Relaxed structures from a DFT study of Ni(PF3)3 adsorbed on Al/Ni-terminated NiAl(110)

They can include metastable forms and reference structures, such as a clean host or a free molecule. Learned potentials proposed many of the starting structures, and made any amorphous part.

A slab (Al56F9Ni57P3), relaxed in rev-vdW-DF2 with the first 56 atoms held:
125
Lattice="14.112 0 0 -4.704 11.6418 0 0 0 25" pbc="T T F"
Ni 0 0 6
Ni 7.056 0 6
Al 4.704 0.832 6
Al 11.76 0.832 6
Ni 2.352 1.663 6
Ni 9.408 1.663 6
Al 0 2.495 6
Al 7.056 2.495 6
Ni 4.704 3.326 6
Ni 11.76 3.326 6
Al 2.352 4.158 6
Al 9.408 4.158 6
Ni 0 4.989 6
Ni 7.056 4.989 6
Al -2.352 5.821 6
Al 4.704 5.821 6
Ni 2.352 6.652 6
Ni 9.408 6.652 6
Al 0 7.484 6
Al 7.056 7.484 6
Ni -2.352 8.316 6
Ni 4.704 8.316 6
Al 2.352 9.147 6
Al 9.408 9.147 6
Ni 0 9.979 6
Ni 7.056 9.979 6
Al -2.352 10.81 6
Al 4.704 10.81 6
Ni 3.528 0 8.037
Ni 10.584 0 8.037
Al 1.176 0.832 8.037
Al 8.232 0.832 8.037
Ni 5.88 1.663 8.037
Ni 12.936 1.663 8.037
Al 3.528 2.495 8.037
Al 10.584 2.495 8.037
Ni 1.176 3.326 8.037
Ni 8.232 3.326 8.037
Al -1.176 4.158 8.037
Al 5.88 4.158 8.037
Ni 3.528 4.989 8.037
Ni 10.584 4.989 8.037
Al 1.176 5.821 8.037
Al 8.232 5.821 8.037
Ni -1.176 6.652 8.037
Ni 5.88 6.652 8.037
Al 3.528 7.484 8.037
Al 10.584 7.484 8.037
Ni 1.176 8.316 8.037
Ni 8.232 8.316 8.037
Al -1.176 9.147 8.037
Al 5.88 9.147 8.037
Ni -3.528 9.979 8.037
Ni 3.528 9.979 8.037
Al 1.176 10.81 8.037
Al 8.232 10.81 8.037
Ni 9.411 1.67 10.033
Ni 11.76 3.326 10.043
Ni 0 4.983 10.043
Ni 7.065 4.993 10.029
Ni 2.353 6.646 10.036
Ni 9.409 6.653 10.044
Ni -2.36 8.312 10.031
Ni 4.71 8.317 10.036
Ni 7.058 9.981 10.044
Ni 9.402 11.636 10.03
Al 4.708 0.825 10.098
Al 11.759 0.832 10.069
Ni 2.365 1.655 10.061
Al 0 2.492 10.067
Al 7.049 2.486 10.091
Ni 4.707 3.309 10.062
Al 2.353 4.156 10.064
Al 9.412 4.162 10.067
Al -2.352 5.819 10.072
Al 4.707 5.821 10.067
Al -0.004 7.477 10.063
Al 7.059 7.486 10.07
Al 2.356 9.141 10.069
Al 9.404 9.145 10.066
Ni 0.008 9.983 10.063
Al -2.341 10.812 10.09
Al 4.708 10.813 10.062
Ni 2.343 11.636 10.061
Ni 10.586 -0.001 11.99
Ni 12.926 1.664 11.988
Ni 1.178 3.331 11.987
Ni 8.251 3.343 11.986
Ni 3.524 4.989 11.985
Ni 10.584 4.989 11.997
Ni -1.177 6.645 11.993
Ni 5.884 6.665 11.989
Ni 1.172 8.307 11.975
Ni 8.232 8.319 11.996
Ni -3.55 9.966 11.986
Ni 3.535 9.98 11.975
Ni 3.51 0.017 12.077
Ni 5.87 1.683 12.078
Al 1.144 0.831 12.156
Al 8.25 0.841 12.158
Al 3.52 2.505 12.199
Al 10.585 2.495 12.204
Al -1.176 4.154 12.201
Al 5.892 4.187 12.153
Al 1.177 5.82 12.2
Al 8.233 5.828 12.204
Al 3.529 7.483 12.189
Al 10.583 7.48 12.204
Al -1.191 9.132 12.156
Al 5.88 9.151 12.2
Al 1.175 10.81 12.218
Al 8.227 10.812 12.206
Ni 4.983 0.429 14.264
F 1.789 1.036 14.973
F 5.498 3.637 14.974
P 3.109 0.17 15.196
P 5.865 2.101 15.196
F 7.442 2.247 15.231
F 0.937 9.031 15.213
F -2.267 10.379 15.234
F 2.909 10.414 15.22
P 1.336 10.559 15.283
F 3.161 0.386 16.766
F 5.648 2.125 16.766
F 1.233 10.699 16.857

A slab (Al56F9Ni57P3), relaxed in rev-vdW-DF2 with the first 56 atoms held:
125
Lattice="14.112 0 0 -4.704 11.6418 0 0 0 25" pbc="T T F"
Ni 0 0 6
Ni 7.056 0 6
Al 4.704 0.832 6
Al 11.76 0.832 6
Ni 2.352 1.663 6
Ni 9.408 1.663 6
Al 0 2.495 6
Al 7.056 2.495 6
Ni 4.704 3.326 6
Ni 11.76 3.326 6
Al 2.352 4.158 6
Al 9.408 4.158 6
Ni 0 4.989 6
Ni 7.056 4.989 6
Al -2.352 5.821 6
Al 4.704 5.821 6
Ni 2.352 6.652 6
Ni 9.408 6.652 6
Al 0 7.484 6
Al 7.056 7.484 6
Ni -2.352 8.316 6
Ni 4.704 8.316 6
Al 2.352 9.147 6
Al 9.408 9.147 6
Ni 0 9.979 6
Ni 7.056 9.979 6
Al -2.352 10.81 6
Al 4.704 10.81 6
Ni 3.528 0 8.037
Ni 10.584 0 8.037
Al 1.176 0.832 8.037
Al 8.232 0.832 8.037
Ni 5.88 1.663 8.037
Ni 12.936 1.663 8.037
Al 3.528 2.495 8.037
Al 10.584 2.495 8.037
Ni 1.176 3.326 8.037
Ni 8.232 3.326 8.037
Al -1.176 4.158 8.037
Al 5.88 4.158 8.037
Ni 3.528 4.989 8.037
Ni 10.584 4.989 8.037
Al 1.176 5.821 8.037
Al 8.232 5.821 8.037
Ni -1.176 6.652 8.037
Ni 5.88 6.652 8.037
Al 3.528 7.484 8.037
Al 10.584 7.484 8.037
Ni 1.176 8.316 8.037
Ni 8.232 8.316 8.037
Al -1.176 9.147 8.037
Al 5.88 9.147 8.037
Ni -3.528 9.979 8.037
Ni 3.528 9.979 8.037
Al 1.176 10.81 8.037
Al 8.232 10.81 8.037
Ni 2.36 1.667 10.031
Ni 9.402 1.662 10.036
Ni 4.703 3.326 10.044
Ni 11.759 3.333 10.036
Ni 0 4.996 10.043
Ni 7.047 4.986 10.029
Ni 2.351 6.653 10.043
Ni 4.7 8.308 10.033
Ni 0.006 9.984 10.031
Ni 2.35 11.64 10.044
Al 4.707 0.834 10.066
Al 11.756 0.838 10.069
Al 0.004 2.501 10.063
Al 7.053 2.493 10.07
Al 2.352 4.16 10.072
Al 9.405 4.158 10.067
Al -2.352 5.822 10.064
Al 4.699 5.817 10.067
Ni 9.405 6.67 10.062
Al 0 7.487 10.067
Al 7.063 7.492 10.091
Ni -2.365 8.324 10.06
Al 2.353 9.146 10.069
Al 9.404 9.154 10.098
Ni 7.065 9.984 10.061
Al -2.363 10.808 10.091
Al 4.7 10.807 10.062
Ni 9.399 11.637 10.063
Ni 3.55 0.013 11.986
Ni 10.577 -0.001 11.975
Ni 5.879 1.66 11.996
Ni 12.94 1.672 11.975
Ni 1.176 3.333 11.993
Ni 8.228 3.314 11.989
Ni 3.527 4.989 11.997
Ni 10.588 4.99 11.985
Ni -1.179 6.648 11.987
Ni 5.861 6.635 11.986
Ni 1.185 8.314 11.988
Ni 3.526 9.979 11.99
Ni 8.242 8.295 12.077
Ni -3.511 9.963 12.078
Al 1.191 0.848 12.156
Al 8.231 0.828 12.2
Al 3.529 2.499 12.204
Al 10.583 2.496 12.189
Al -1.177 4.159 12.2
Al 5.878 4.151 12.204
Al 1.175 5.825 12.201
Al 8.22 5.791 12.152
Al 3.527 7.483 12.204
Al 10.591 7.474 12.199
Al -1.144 9.148 12.156
Al 5.862 9.137 12.158
Al 1.181 10.808 12.206
Al 8.232 10.81 12.219
Ni 9.125 9.546 14.265
F 8.648 6.331 14.971
F -1.787 8.976 14.974
F 13.135 0.933 15.224
F 6.692 7.7 15.242
P 8.267 7.862 15.2
P -3.116 9.83 15.193
F 6.473 11.171 15.215
F -2.459 11.27 15.226
P 8.047 11.042 15.285
F 8.492 7.837 16.768
F -3.165 9.62 16.764
F 8.144 10.896 16.859

A slab (Al56F9Ni57P3), relaxed in rev-vdW-DF2 with the first 56 atoms held:
125
Lattice="14.112 0 0 -4.704 11.6418 0 0 0 25" pbc="T T F"
Ni 0 0 6
Ni 7.056 0 6
Al 4.704 0.832 6
Al 11.76 0.832 6
Ni 2.352 1.663 6
Ni 9.408 1.663 6
Al 0 2.495 6
Al 7.056 2.495 6
Ni 4.704 3.326 6
Ni 11.76 3.326 6
Al 2.352 4.158 6
Al 9.408 4.158 6
Ni 0 4.989 6
Ni 7.056 4.989 6
Al -2.352 5.821 6
Al 4.704 5.821 6
Ni 2.352 6.652 6
Ni 9.408 6.652 6
Al 0 7.484 6
Al 7.056 7.484 6
Ni -2.352 8.316 6
Ni 4.704 8.316 6
Al 2.352 9.147 6
Al 9.408 9.147 6
Ni 0 9.979 6
Ni 7.056 9.979 6
Al -2.352 10.81 6
Al 4.704 10.81 6
Ni 3.528 0 8.037
Ni 10.584 0 8.037
Al 1.176 0.832 8.037
Al 8.232 0.832 8.037
Ni 5.88 1.663 8.037
Ni 12.936 1.663 8.037
Al 3.528 2.495 8.037
Al 10.584 2.495 8.037
Ni 1.176 3.326 8.037
Ni 8.232 3.326 8.037
Al -1.176 4.158 8.037
Al 5.88 4.158 8.037
Ni 3.528 4.989 8.037
Ni 10.584 4.989 8.037
Al 1.176 5.821 8.037
Al 8.232 5.821 8.037
Ni -1.176 6.652 8.037
Ni 5.88 6.652 8.037
Al 3.528 7.484 8.037
Al 10.584 7.484 8.037
Ni 1.176 8.316 8.037
Ni 8.232 8.316 8.037
Al -1.176 9.147 8.037
Al 5.88 9.147 8.037
Ni -3.528 9.979 8.037
Ni 3.528 9.979 8.037
Al 1.176 10.81 8.037
Al 8.232 10.81 8.037
Ni 0.002 0.002 10.044
Ni 2.346 1.657 10.03
Ni 11.763 3.334 10.033
Ni 0 4.989 10.043
Ni 2.352 6.646 10.043
Ni 9.417 6.656 10.029
Ni -2.351 8.316 10.044
Ni 4.705 8.309 10.036
Ni -0.008 9.975 10.031
Ni 7.062 9.98 10.036
Ni 7.064 0.005 10.063
Al 4.715 0.834 10.09
Al 11.764 0.835 10.062
Ni 9.399 1.657 10.061
Al -0.001 2.495 10.069
Al 7.06 2.488 10.098
Ni 4.717 3.318 10.06
Al 9.401 4.149 10.091
Al 2.352 4.155 10.067
Ni 7.059 4.972 10.062
Al -2.348 5.825 10.067
Al 4.705 5.819 10.064
Al 0 7.482 10.072
Al 7.059 7.484 10.067
Al 2.348 9.14 10.063
Al 9.411 9.149 10.07
Al -2.356 10.808 10.066
Al 4.707 10.804 10.069
Ni 10.591 0.001 11.975
Ni 12.938 1.662 11.99
Ni 1.167 3.328 11.988
Ni 3.53 4.994 11.987
Ni 10.603 5.006 11.986
Ni -1.176 6.652 11.997
Ni 5.876 6.652 11.985
Ni 1.175 8.308 11.993
Ni 8.236 8.328 11.989
Ni -3.527 9.982 11.996
Ni 3.524 9.97 11.975
Ni -1.198 11.629 11.986
Ni 5.862 1.679 12.077
Ni 8.222 3.346 12.077
Al 1.171 0.834 12.206
Al 8.232 0.831 12.218
Al 3.496 2.494 12.156
Al 10.602 2.504 12.157
Al -1.175 4.158 12.204
Al 5.872 4.168 12.199
Al 1.177 5.817 12.201
Al 8.244 5.851 12.153
Al 3.529 7.483 12.2
Al 10.585 7.491 12.204
Al -1.177 9.143 12.204
Al 5.881 9.146 12.188
Al 1.161 10.795 12.156
Al 8.232 10.814 12.2
Ni 7.336 2.092 14.264
F 4.143 2.695 14.975
F 7.846 5.302 14.972
F 4.792 0.396 15.232
F 9.972 0.442 15.217
P 5.463 1.829 15.196
P 8.215 3.767 15.196
F 9.791 3.914 15.233
F 3.298 10.697 15.216
P 8.398 0.584 15.283
F 5.516 2.042 16.766
F 7.995 3.792 16.766
F 8.298 0.725 16.857

A slab (Al56F9Ni57P3), relaxed in rev-vdW-DF2 with the first 56 atoms held:
125
Lattice="14.112 0 0 -4.704 11.6418 0 0 0 25" pbc="T T F"
Ni 0 0 6
Ni 7.056 0 6
Al 4.704 0.832 6
Al 11.76 0.832 6
Ni 2.352 1.663 6
Ni 9.408 1.663 6
Al 0 2.495 6
Al 7.056 2.495 6
Ni 4.704 3.326 6
Ni 11.76 3.326 6
Al 2.352 4.158 6
Al 9.408 4.158 6
Ni 0 4.989 6
Ni 7.056 4.989 6
Al -2.352 5.821 6
Al 4.704 5.821 6
Ni 2.352 6.652 6
Ni 9.408 6.652 6
Al 0 7.484 6
Al 7.056 7.484 6
Ni -2.352 8.316 6
Ni 4.704 8.316 6
Al 2.352 9.147 6
Al 9.408 9.147 6
Ni 0 9.979 6
Ni 7.056 9.979 6
Al -2.352 10.81 6
Al 4.704 10.81 6
Ni 3.528 0 8.037
Ni 10.584 0 8.037
Al 1.176 0.832 8.037
Al 8.232 0.832 8.037
Ni 5.88 1.663 8.037
Ni 12.936 1.663 8.037
Al 3.528 2.495 8.037
Al 10.584 2.495 8.037
Ni 1.176 3.326 8.037
Ni 8.232 3.326 8.037
Al -1.176 4.158 8.037
Al 5.88 4.158 8.037
Ni 3.528 4.989 8.037
Ni 10.584 4.989 8.037
Al 1.176 5.821 8.037
Al 8.232 5.821 8.037
Ni -1.176 6.652 8.037
Ni 5.88 6.652 8.037
Al 3.528 7.484 8.037
Al 10.584 7.484 8.037
Ni 1.176 8.316 8.037
Ni 8.232 8.316 8.037
Al -1.176 9.147 8.037
Al 5.88 9.147 8.037
Ni -3.528 9.979 8.037
Ni 3.528 9.979 8.037
Al 1.176 10.81 8.037
Al 8.232 10.81 8.037
Ni 0 0.001 10.037
Ni 2.352 1.662 10.045
Ni 9.413 1.663 10.032
Ni 4.705 3.324 10.031
Ni 11.759 3.329 10.045
Ni -0.002 4.988 10.037
Ni 7.063 4.979 10.033
Ni 9.408 6.654 10.034
Ni -2.353 8.317 10.043
Ni -0.001 9.974 10.033
Al 4.705 0.83 10.068
Al 11.766 0.838 10.058
Al 0 2.496 10.07
Al 7.057 2.491 10.067
Al 2.348 4.155 10.061
Al 9.41 4.159 10.07
Al -2.354 5.822 10.07
Al 4.712 5.824 10.084
Ni 2.357 6.66 10.06
Al -0.008 7.479 10.058
Al 7.049 7.476 10.082
Ni 4.706 8.313 10.052
Al 2.366 9.152 10.1
Al 9.41 9.151 10.06
Ni 7.046 9.978 10.059
Al -2.353 10.811 10.069
Al 4.695 10.799 10.101
Ni 2.362 11.627 10.066
Ni 3.518 0.002 11.991
Ni 10.615 0.039 11.976
Ni 5.878 1.664 11.989
Ni 12.934 1.671 11.992
Ni 1.178 3.324 11.992
Ni 8.231 3.338 11.989
Ni 3.51 4.972 11.977
Ni 10.587 4.997 11.995
Ni -1.18 6.655 11.992
Ni 5.875 6.659 12.024
Ni 1.13 8.299 11.975
Ni 8.251 8.329 11.976
Ni -3.533 9.979 11.99
Ni 3.522 9.986 12.11
Al 1.171 0.833 12.201
Al 8.238 0.859 12.166
Al 3.53 2.491 12.2
Al 10.582 2.51 12.205
Al -1.175 4.162 12.201
Al 5.879 4.155 12.184
Al 1.162 5.811 12.187
Al 8.234 5.825 12.183
Al 3.517 7.487 12.198
Al 10.584 7.486 12.201
Al -1.189 9.151 12.205
Al 5.88 9.159 12.199
Al 1.149 10.814 12.166
Al 8.244 10.823 12.189
Ni 4.492 8.614 14.308
F 8.467 0.093 15.06
F 1.795 10.34 15.067
F 4.366 5.519 15.249
F 2.175 6.502 15.214
F 7.449 7.689 15.248
F 7.261 10.083 15.216
P 3.376 10.196 15.172
P 3.692 6.944 15.325
P 6.333 8.803 15.324
F 3.418 10.144 16.759
F 3.723 7.084 16.9
F 6.191 8.818 16.899
